Relaxed structures from a DFT study of the aqueous equilibrium [Co(H2O)6]³⁺ + C6H4N3⁻ ⇌ [Co(C6H4N3)(H2O)5]²⁺ + H2O; ligand, in any protonation state: benzotriazole

They can include metastable forms and fragments. Learned potentials proposed many of the starting structures.

A dissolved species (6 C, 1 Co, 14 H, 3 N and 5 O atoms, charge +2, singlet), relaxed in B3LYP-D4 in a continuum of water:
29
pbc="F F F"
Co -1.52 0.725 0.185
C 1.722 -1.666 -0.666
C 3.082 -2.013 -0.642
C 3.924 -1.108 -0.018
C 3.438 0.097 0.561
C 2.096 0.439 0.535
C 1.229 -0.472 -0.098
N -0.131 -0.488 -0.319
N -0.477 -1.569 -0.952
N 0.609 -2.28 -1.167
H 3.442 -2.94 -1.089
H 4.994 -1.322 0.034
H 4.15 0.772 1.04
H 1.727 1.364 0.974
O -2.142 0.761 -1.64
O -2.699 -0.811 0.62
O -0.872 0.676 2.007
O -0.506 2.226 -0.107
O -2.953 1.93 0.76
H 0.535 -3.175 -1.655
H -2.124 1.671 -1.99
H -3.06 0.449 -1.744
H -2.522 -1.59 0.062
H -3.652 -0.632 0.536
H -0.31 1.458 2.159
H -1.602 0.741 2.651
H 0.067 2.098 -0.878
H -3.785 1.817 0.265
H -2.658 2.841 0.575

A dissolved species (6 C, 1 Co, 14 H, 3 N and 5 O atoms, charge +2, singlet), relaxed in B3LYP-D4 in a continuum of water:
29
pbc="F F F"
Co 1.189 0.68 1.44
C -1.376 -1.174 -0.894
C -2.34 -2.12 -1.307
C -2.799 -2.01 -2.606
C -2.329 -0.995 -3.492
C -1.386 -0.061 -3.104
C -0.906 -0.16 -1.779
N 0.005 0.584 -1.093
N 0.051 0.032 0.098
N -0.73 -1.006 0.292
H -2.699 -2.896 -0.628
H -3.546 -2.719 -2.973
H -2.73 -0.961 -4.508
H -1.025 0.715 -3.781
O 2.368 1.315 2.872
O 0.434 -0.615 2.633
O 1.881 1.945 0.179
O -0.119 1.948 2.047
O 2.592 -0.529 0.933
H 3.312 1.301 2.633
H 2.175 2.224 3.162
H -0.149 -1.192 2.071
H 1.088 -1.187 3.075
H 1.813 2.875 0.464
H 1.318 1.838 -0.634
H -0.798 1.542 2.617
H -0.602 2.407 1.334
H 2.321 -1.465 0.884
H 2.984 -0.315 0.066

A dissolved species (6 C, 1 Co, 14 H, 3 N and 5 O atoms, charge +2, singlet), relaxed in B3LYP-D4 in a continuum of water:
29
pbc="F F F"
Co 1.494 -0.552 -0.624
C -2.258 0.994 0.045
C -3.332 1.411 0.847
C -3.145 1.291 2.214
C -1.94 0.777 2.768
C -0.88 0.368 1.976
C -1.056 0.484 0.584
N -0.259 0.19 -0.499
N -0.874 0.475 -1.61
N -2.061 0.954 -1.305
H -4.251 1.804 0.411
H -3.945 1.599 2.892
H -1.851 0.707 3.854
H 0.043 -0.018 2.403
O 1.005 -1.943 0.623
O 3.305 -1.261 -0.828
O 1.973 0.857 -1.858
O 2.127 0.423 0.795
O 0.92 -1.764 -2.09
H -2.695 1.239 -2.055
H 1.373 -1.737 1.502
H 1.355 -2.818 0.377
H 3.839 -0.921 -0.086
H 3.378 -2.232 -0.794
H 1.324 0.981 -2.575
H 2.825 0.673 -2.294
H 1.893 1.355 0.662
H 1.587 -1.863 -2.793
H 0.107 -1.475 -2.543

A dissolved species (6 C, 1 Co, 14 H, 3 N and 5 O atoms, charge +2, singlet), relaxed in B3LYP-D4 in a continuum of water:
29
pbc="F F F"
Co 0.827 -0.869 -1.652
C -1.329 1.019 1.129
C -2.403 1.747 1.682
C -2.326 2.03 3.033
C -1.222 1.61 3.83
C -0.158 0.894 3.307
C -0.236 0.605 1.934
N 0.577 -0.057 1.07
N 0.023 -0.04 -0.139
N -1.105 0.586 -0.148
H -3.244 2.066 1.064
H -3.131 2.591 3.512
H -1.218 1.863 4.893
H 0.688 0.571 3.914
O 0.065 -2.582 -1.215
O 2.292 -1.219 -0.595
O -0.799 -0.455 -2.696
O 1.588 -1.695 -3.239
O 1.666 0.772 -2.209
H 1.482 -0.527 1.177
H -0.909 -2.589 -1.174
H 0.382 -2.918 -0.357
H 2.799 -1.947 -0.988
H -0.621 -0.029 -3.553
H -1.372 0.159 -2.189
H 1.611 -2.667 -3.18
H 2.503 -1.414 -3.42
H 2.455 0.925 -1.657
H 1.114 1.572 -2.132

A dissolved species (6 C, 1 Co, 14 H, 3 N and 5 O atoms, charge +2, singlet), relaxed in B3LYP-D4 in a continuum of water:
29
pbc="F F F"
Co 0.768 -0.026 -1.567
C -0.35 0.486 2.361
C -1.204 0.344 3.467
C -2.37 -0.367 3.239
C -2.679 -0.92 1.966
C -1.837 -0.78 0.876
C -0.648 -0.056 1.092
N 0.413 0.286 0.283
N 1.296 0.967 0.954
N 0.86 1.095 2.187
H -0.954 0.77 4.439
H -3.076 -0.511 4.06
H -3.613 -1.474 1.848
H -2.076 -1.212 -0.093
O 1.108 -0.307 -3.476
O -1.06 0.422 -2.004
O 1.223 1.892 -1.817
O 2.613 -0.444 -1.201
O 0.303 -1.799 -1.484
H 2.967 -0.001 -0.407
H 1.424 1.607 2.869
H 2.04 -0.161 -3.72
H 0.929 -1.242 -3.685
H -1.117 0.985 -2.798
H -1.549 -0.394 -2.215
H 1.589 2.32 -1.022
H 1.873 2.056 -2.523
H 2.716 -1.401 -1.048
H 0.412 -2.136 -0.582

A dissolved species (6 C, 1 Co, 14 H, 3 N and 5 O atoms, charge +2, singlet), relaxed in B3LYP-D4 in a continuum of water:
29
pbc="F F F"
Co 1.403 -0.496 -0.884
C -2.298 -0.069 0.878
C -3.261 0.57 1.674
C -2.873 1.772 2.242
C -1.581 2.324 2.024
C -0.63 1.692 1.24
C -1.007 0.463 0.665
N -0.365 -0.437 -0.158
N -1.155 -1.429 -0.45
N -2.304 -1.228 0.156
H -4.251 0.139 1.828
H -3.579 2.319 2.871
H -1.334 3.28 2.49
H 0.352 2.13 1.071
O 1.638 -2.332 -0.154
O 2.143 0.186 0.767
O 3.22 -0.576 -1.61
O 1.314 1.214 -1.544
O 0.738 -1.217 -2.542
H 0.393 1.512 -1.595
H 0.621 -0.491 -3.182
H 2.379 1.122 0.63
H 3.4 0.247 -2.101
H 2.56 -2.538 0.082
H -3.056 -1.91 0.044
H 2.97 -0.263 1.018
H 1.361 -3.043 -0.758
H 3.338 -1.298 -2.254
H -0.137 -1.643 -2.449

A dissolved species (6 C, 1 Co, 14 H, 3 N and 5 O atoms, charge +2, singlet), relaxed in B3LYP-D4 in a continuum of water:
29
pbc="F F F"
Co 0.132 -1.568 0.708
C 0.772 2.229 -0.779
C 0.416 3.407 -1.453
C -0.877 3.454 -1.946
C -1.786 2.374 -1.774
C -1.432 1.21 -1.113
C -0.118 1.145 -0.61
N 0.586 0.19 0.092
N 1.788 0.613 0.352
N 1.917 1.818 -0.158
H 1.122 4.23 -1.573
H -1.214 4.345 -2.48
H -2.796 2.469 -2.179
H -2.134 0.389 -0.981
O 1.373 -1.396 2.252
O -1.301 -0.862 1.794
O 1.618 -2.276 -0.302
O -0.347 -3.329 1.412
O -0.907 -1.92 -0.764
H 1.293 -2.57 -1.173
H -1.838 -1.768 -0.542
H 0.932 -1.083 3.061
H 0.397 -3.838 1.781
H 2.804 2.316 -0.053
H -1.971 -0.317 1.343
H -1.793 -1.59 2.216
H 2.017 -3.063 0.113
H 2.072 -0.741 2.065
H -0.723 -3.87 0.693

A dissolved species (6 C, 1 Co, 14 H, 3 N and 5 O atoms, charge +2, singlet), relaxed in B3LYP-D4 in a continuum of water:
29
pbc="F F F"
Co 0.964 -1.361 -0.598
C -1.95 1.425 0.238
C -2.489 2.537 0.904
C -1.676 3.115 1.865
C -0.38 2.608 2.158
C 0.152 1.513 1.498
C -0.66 0.921 0.512
N -0.496 -0.157 -0.332
N -1.562 -0.334 -1.057
N -2.433 0.596 -0.734
H -3.487 2.912 0.675
H -2.039 3.984 2.419
H 0.211 3.1 2.933
H 1.139 1.125 1.738
O -0.261 -2.827 -0.861
O 1.015 -1.031 -2.554
O 1.121 -1.737 1.19
O 2.227 0.087 -0.408
O 2.411 -2.653 -0.881
H 2.716 -0.011 0.429
H 2.758 -2.936 -0.015
H 0.288 -1.549 1.649
H 0.57 -1.714 -3.085
H -0.358 -3.329 -0.031
H -1.158 -2.525 -1.103
H 0.649 -0.181 -2.857
H -3.341 0.618 -1.202
H 3.174 -2.3 -1.373
H 2.897 0.104 -1.116

A dissolved species (6 C, 1 Co, 14 H, 3 N and 5 O atoms, charge +2, singlet), relaxed in B3LYP-D4 in a continuum of water:
29
pbc="F F F"
Co 1.072 1.163 0.501
C -0.972 -1.778 -1.528
C -2.003 -2.718 -1.69
C -2.896 -2.821 -0.637
C -2.774 -2.022 0.533
C -1.755 -1.098 0.694
C -0.837 -0.985 -0.368
N 0.273 -0.198 -0.583
N 0.79 -0.447 -1.749
N 0.066 -1.384 -2.323
H -2.087 -3.322 -2.594
H -3.722 -3.533 -0.704
H -3.512 -2.144 1.33
H -1.663 -0.491 1.591
O 2.8 0.352 0.228
O -0.67 1.956 0.75
O 1.901 2.614 1.518
O 1.3 2.299 -1.114
O 0.837 0.104 1.984
H 1.181 0.593 2.748
H 1.304 3.049 2.153
H 2.981 -0.23 0.99
H -0.993 1.793 1.654
H 2.039 2.927 -1.033
H 0.323 -1.716 -3.254
H 2.685 2.346 2.032
H -0.681 2.921 0.618
H 1.472 1.785 -1.924
H 3.54 0.983 0.18

A dissolved species (6 C, 1 Co, 14 H, 3 N and 5 O atoms, charge +2, singlet), relaxed in B3LYP-D4 in a continuum of water:
29
pbc="F F F"
Co 0.782 -1.459 -0.048
C -0.795 2.195 0.996
C -1.515 3.375 0.753
C -2.022 3.52 -0.528
C -1.825 2.53 -1.53
C -1.112 1.368 -1.29
C -0.587 1.211 0.006
N 0.149 0.219 0.617
N 0.383 0.522 1.858
N -0.168 1.692 2.102
H -1.662 4.124 1.532
H -2.592 4.417 -0.778
H -2.252 2.697 -2.522
H -0.959 0.614 -2.059
O 1.249 -0.648 -1.629
O 2.535 -1.067 0.651
O 1.391 -3.223 -0.637
O 0.252 -2.313 1.667
O -0.987 -1.828 -0.729
H 0.383 -1.731 2.439
H 1.646 -1.327 -2.197
H -1.308 -2.722 -0.515
H 3.011 -1.839 1.006
H 2.338 -3.265 -0.866
H -0.089 2.1 3.034
H -0.998 -1.752 -1.701
H 0.916 -3.57 -1.413
H 0.752 -3.127 1.854
H 3.083 -0.712 -0.074

A dissolved species (6 C, 1 Co, 14 H, 3 N and 5 O atoms, charge +2, quintet), relaxed in B3LYP-D4 in a continuum of water:
29
pbc="F F F"
Co 0.87 -0.886 -1.04
C -0.412 2.172 1.661
C -1.332 2.779 2.503
C -2.598 2.135 2.651
C -2.901 0.95 1.981
C -1.965 0.331 1.127
C -0.711 0.967 0.983
N 0.384 0.653 0.262
N 1.313 1.633 0.482
N 0.871 2.533 1.299
H -1.107 3.706 3.034
H -3.344 2.59 3.306
H -3.881 0.489 2.118
H -2.196 -0.594 0.597
O -0.509 -2.304 -0.312
O 2.262 -1.612 0.401
O -0.577 -0.279 -2.449
O 1.617 -2.344 -2.4
O 2.29 0.494 -1.855
H -0.355 -2.622 0.592
H -0.638 -3.099 -0.855
H 2.777 -2.387 0.122
H 2.913 -0.969 0.727
H -0.469 0.613 -2.817
H -0.709 -0.866 -3.211
H 1.547 -2.117 -3.342
H 1.246 -3.238 -2.32
H 2.462 1.156 -1.155
H 3.153 0.116 -2.091

A dissolved species (6 C, 1 Co, 14 H, 3 N and 5 O atoms, charge +2, quintet), relaxed in B3LYP-D4 in a continuum of water:
29
pbc="F F F"
Co 1.547 -0.738 0.538
C -1.725 1.533 -1.073
C -2.989 1.656 -1.672
C -3.667 0.468 -1.898
C -3.116 -0.796 -1.547
C -1.869 -0.915 -0.955
C -1.173 0.285 -0.715
N 0.059 0.547 -0.163
N 0.283 1.829 -0.17
N -0.763 2.431 -0.705
H -3.403 2.627 -1.943
H -4.655 0.499 -2.362
H -3.697 -1.696 -1.755
H -1.443 -1.881 -0.686
O 1.737 -1.696 -0.959
O 0.201 -2.004 1.448
O 1.472 0.327 2.397
O 2.947 0.71 0.016
O 3.047 -1.812 1.596
H -0.768 3.448 -0.793
H 2.254 -1.334 -1.702
H -0.676 -1.66 1.689
H 0.54 -2.464 2.235
H 0.59 0.343 2.807
H 1.762 1.255 2.363
H 2.571 1.608 -0.033
H 3.731 0.769 0.588
H 3.362 -1.338 2.384
H 3.841 -2.001 1.068

A dissolved species (6 C, 1 Co, 14 H, 3 N and 5 O atoms, charge +2, quintet), relaxed in B3LYP-D4 in a continuum of water:
29
pbc="F F F"
Co -1.026 1.2 -0.272
C 2.152 -1.245 1.205
C 2.942 -2.385 1.206
C 2.624 -3.395 0.247
C 1.568 -3.246 -0.652
C 0.765 -2.087 -0.654
C 1.078 -1.089 0.297
N 0.527 0.112 0.56
N 1.241 0.675 1.584
N 2.197 -0.102 1.978
H 3.77 -2.514 1.905
H 3.228 -4.303 0.223
H 1.357 -4.039 -1.371
H -0.059 -1.962 -1.356
O -2.563 2.455 -1.062
O -0.001 1.446 -2.094
O -2.149 0.916 1.517
O -0.036 2.917 0.549
O -2.085 -0.415 -1.112
H 0.534 2.586 1.272
H -2.363 3.405 -1.075
H -2.489 -1.036 -0.484
H -1.713 1.192 2.34
H -0.492 1.887 -2.807
H -3.434 2.379 -0.64
H -0.615 3.588 0.945
H -2.789 -0.174 -1.736
H -3.024 1.335 1.531
H 0.856 1.899 -2.044

A dissolved species (6 C, 1 Co, 14 H, 3 N and 5 O atoms, charge +2, quintet), relaxed in B3LYP-D4 in a continuum of water:
29
pbc="F F F"
Co 0.889 -1.478 -0.486
C -0.596 2.285 0.954
C -1.39 3.439 0.849
C -2.206 3.51 -0.27
C -2.236 2.479 -1.25
C -1.453 1.341 -1.144
C -0.624 1.256 -0.01
N 0.272 0.302 0.413
N 0.826 0.678 1.529
N 0.323 1.85 1.867
H -1.358 4.227 1.602
H -2.845 4.384 -0.408
H -2.897 2.595 -2.112
H -1.472 0.551 -1.894
O 1.4 -0.77 -2.046
O 2.729 -1.241 0.452
O 1.426 -3.461 -1.039
O 0.357 -2.486 1.331
O -1.017 -1.984 -1.076
H -0.575 -2.383 1.586
H 2.26 -0.317 -2.113
H -1.779 -1.594 -0.615
H 3.168 -2.064 0.727
H 1.52 -4.051 -0.272
H 0.64 2.306 2.724
H -1.193 -2.938 -1.14
H 2.268 -3.518 -1.52
H 0.875 -2.246 2.118
H 2.688 -0.671 1.243

A dissolved species (6 C, 1 Co, 14 H, 3 N and 5 O atoms, charge +2, quintet), relaxed in B3LYP-D4 in a continuum of water:
29
pbc="F F F"
Co 0.794 1.379 -0.297
C -1.39 -1.755 1.626
C -2.061 -2.969 1.644
C -2.113 -3.699 0.416
C -1.518 -3.218 -0.749
C -0.836 -1.984 -0.768
C -0.783 -1.262 0.446
N -0.227 -0.078 0.77
N -0.489 0.15 2.093
N -1.168 -0.819 2.617
H -2.53 -3.357 2.549
H -2.635 -4.657 0.399
H -1.58 -3.804 -1.667
H -0.372 -1.599 -1.677
O 0.126 2.718 1.235
O -0.903 1.815 -1.468
O 1.846 3.019 -1.161
O 1.495 0.148 -1.86
O 2.559 0.874 0.781
H -0.077 2.166 2.018
H 0.776 3.377 1.527
H -1.681 2.149 -0.993
H -0.773 2.418 -2.219
H 1.303 3.789 -1.395
H 2.385 2.831 -1.947
H 1.878 0.603 -2.627
H 2.142 -0.531 -1.606
H 2.488 0.895 1.749
H 3.345 1.402 0.564

A dissolved species (6 C, 1 Co, 14 H, 3 N and 5 O atoms, charge +2, quintet), relaxed in B3LYP-D4 in a continuum of water:
29
pbc="F F F"
Co -1.158 -0.207 1.346
C 1.57 -0.44 -1.958
C 2.121 0.037 -3.158
C 1.622 1.248 -3.612
C 0.613 1.961 -2.908
C 0.07 1.489 -1.724
C 0.572 0.263 -1.25
N 0.273 -0.495 -0.143
N 0.996 -1.577 -0.137
N 1.773 -1.562 -1.205
H 2.891 -0.518 -3.695
H 2.011 1.669 -4.541
H 0.257 2.908 -3.319
H -0.704 2.032 -1.182
O -1.285 -2.275 1.551
O -2.571 -0.065 0.259
O -0.773 1.81 1.493
O 0.418 -0.396 2.787
O -2.309 0.044 3.119
H 1.144 0.239 2.667
H -1.857 -0.28 3.916
H -2.947 -0.865 -0.151
H -0.486 -2.744 1.249
H 0.096 2.148 1.217
H -3.167 -0.413 3.098
H 0.84 -1.271 2.837
H -1.474 -2.601 2.448
H 2.417 -2.337 -1.369
H -0.954 2.198 2.366

A dissolved species (6 C, 1 Co, 14 H, 3 N and 5 O atoms, charge +2, quintet), relaxed in B3LYP-D4 in a continuum of water:
29
pbc="F F F"
Co -0.993 1.751 -0.015
C 1.38 -1.661 -0.465
C 2.358 -2.513 -1.003
C 2.489 -3.802 -0.415
C 1.684 -4.202 0.646
C 0.692 -3.34 1.193
C 0.56 -2.069 0.615
N -0.278 -1.038 0.898
N 0.029 -0.077 0.039
N 1.012 -0.398 -0.795
H 2.992 -2.205 -1.836
H 3.24 -4.488 -0.811
H 1.81 -5.197 1.075
H 0.063 -3.66 2.026
O -2.416 0.845 -1.321
O 0.38 2.694 1.299
O -2.074 3.578 -0.027
O 0.253 2.242 -1.681
O -2.198 1.106 1.619
H 1.299 2.747 0.99
H 0.879 1.502 -1.801
H -1.737 4.265 -0.625
H -2.074 0.578 -2.19
H -2.148 1.638 2.43
H 0.801 3.036 -1.572
H -3.219 1.359 -1.503
H -1.905 0.211 1.873
H -3.022 3.506 -0.225
H 0.146 3.593 1.581

A dissolved species (6 C, 1 Co, 14 H, 3 N and 5 O atoms, charge +2, quintet), relaxed in B3LYP-D4 in a continuum of water:
29
pbc="F F F"
Co -0.92 1.778 -0.213
C 0.64 -1.968 0.788
C 0.883 -3.119 1.558
C 1.691 -4.131 0.972
C 2.217 -3.989 -0.307
C 1.973 -2.824 -1.089
C 1.178 -1.825 -0.514
N 0.765 -0.62 -0.991
N 0.031 -0.084 -0.032
N -0.075 -0.85 1.054
H 0.471 -3.234 2.562
H 1.897 -5.037 1.544
H 2.834 -4.785 -0.729
H 2.391 -2.721 -2.093
O -2.517 0.768 -1.21
O 0.681 2.815 0.72
O -1.993 3.593 -0.398
O -0.034 2.082 -2.126
O -1.774 1.362 1.698
H 0.679 3.784 0.651
H 0.504 1.305 -2.363
H -2.025 3.976 -1.291
H -3.233 1.332 -1.546
H -1.599 2.017 2.393
H 0.563 2.845 -2.201
H -2.955 0.07 -0.697
H -1.382 0.524 2.016
H -1.711 4.317 0.184
H 0.822 2.62 1.661

A dissolved species with 12 outer waters (6 C, 1 Co, 38 H, 3 N and 17 O atoms, charge +2, quintet), relaxed in B3LYP-D4 in a continuum of water:
65
pbc="F F F"
Co 0.118 0.391 -0.14
C 1.466 -3.576 0.285
C 1.643 -4.84 0.849
C 2.274 -5.829 0.039
C 2.697 -5.551 -1.257
C 2.517 -4.266 -1.832
C 1.893 -3.289 -1.034
N 1.569 -2.003 -1.289
N 0.975 -1.545 -0.178
N 0.893 -2.441 0.781
H 1.312 -5.07 1.864
H 2.425 -6.828 0.453
H 3.176 -6.332 -1.848
H 2.847 -4.049 -2.849
O -1.721 -0.594 -0.769
O 1.921 1.346 0.423
O -0.876 2.294 -0.235
O 0.767 0.516 -2.2
O -0.498 0.201 1.895
H 2.279 1.897 -0.307
H 1.179 -0.355 -2.372
H -0.472 2.968 -0.833
H -2.333 0.064 -1.187
H -0.828 1.066 2.233
H 1.492 1.185 -2.274
H -2.177 -0.91 0.048
H -1.235 -0.452 1.978
H -0.933 2.692 0.667
H 1.895 1.915 1.233
O -2.509 -1.614 1.646
H -2.369 -2.575 1.432
H -3.395 -1.541 2.03
O -5.699 2.17 -1.446
H -6.09 1.798 -0.639
H -5.861 3.125 -1.375
O -0.862 2.856 2.412
H -1.388 3.397 3.019
H 0.088 2.949 2.681
O 3.744 4.3 3.777
H 4.516 4.349 3.191
H 3.446 5.22 3.864
O -3.041 1.528 -1.789
H -3.982 1.778 -1.629
H -2.493 2.016 -1.138
O 1.778 2.617 2.825
H 1.855 1.761 3.308
H 2.484 3.214 3.168
O -2.003 -4.134 0.785
H -1.834 -3.888 -0.16
H -2.787 -4.703 0.762
O -1.106 1.957 -3.749
H -0.473 1.319 -3.356
H -1.916 1.83 -3.207
O 0.097 3.892 -2.238
H -0.379 3.331 -2.904
H -0.172 4.808 -2.4
O -1.478 -3.188 -1.747
H -1.575 -2.229 -1.543
H -2.181 -3.383 -2.384
O 1.665 -0.013 3.643
H 1.343 -0.249 4.526
H 0.878 -0.084 3.056
O 2.463 2.619 -1.954
H 1.74 3.27 -2.126
H 3.227 2.893 -2.484
